Relaxed crystal structures

K3SmO3 (Imma), relaxed in r2SCAN:
{"group": "Imma", "cell": {"a": 6.956, "b": 7.551, "c": 11.133}, "sites": [["K", "4e", 0, 0.25, 0.2211], ["K", "8f", 0.2504, 0, 0], ["Sm", "4e", 0, 0.25, 0.7868], ["O", "4e", 0, 0.25, 0.9818], ["O", "8g", 0.25, 0.5458, 0.25]]}

KSmS2 (R-3m), relaxed in r2SCAN:
{"group": "R-3m", "cell": {"a": 4.132, "c": 21.986}, "sites": [["K", "3a", 0, 0, 0], ["Sm", "3b", 0, 0, 0.5], ["S", "6c", 0, 0, 0.2356]]}

K4P2O7 (P63/mmc), relaxed in r2SCAN:
{"group": "P6_3/mmc", "cell": {"a": 5.912, "c": 14.869}, "sites": [["K", "2a", 0, 0, 0], ["K", "2b", 0, 0, 0.25], ["K", "4f", "1/3", "2/3", 0.5789], ["P", "4f", "1/3", "2/3", 0.1421], ["O", "2c", "1/3", "2/3", 0.25], ["O", "12k", 0.1909, 0.3818, 0.1136]]}

KIO3 (R3c), relaxed in r2SCAN:
{"group": "R3c", "cell": {"a": 6.287, "c": 15.502}, "sites": [["K", "6a", 0, 0, 0], ["I", "6a", 0, 0, 0.2497], ["O", "18b", 0.0476, 0.4641, 0.4712]]}

KClO4 (F-43m), relaxed in r2SCAN:
{"group": "F-43m", "cell": {"a": 7.46}, "sites": [["K", "4a", 0, 0, 0], ["Cl", "4b", 0.5, 0.5, 0.5], ["O", "16e", 0.3878, 0.3878, 0.3878]]}
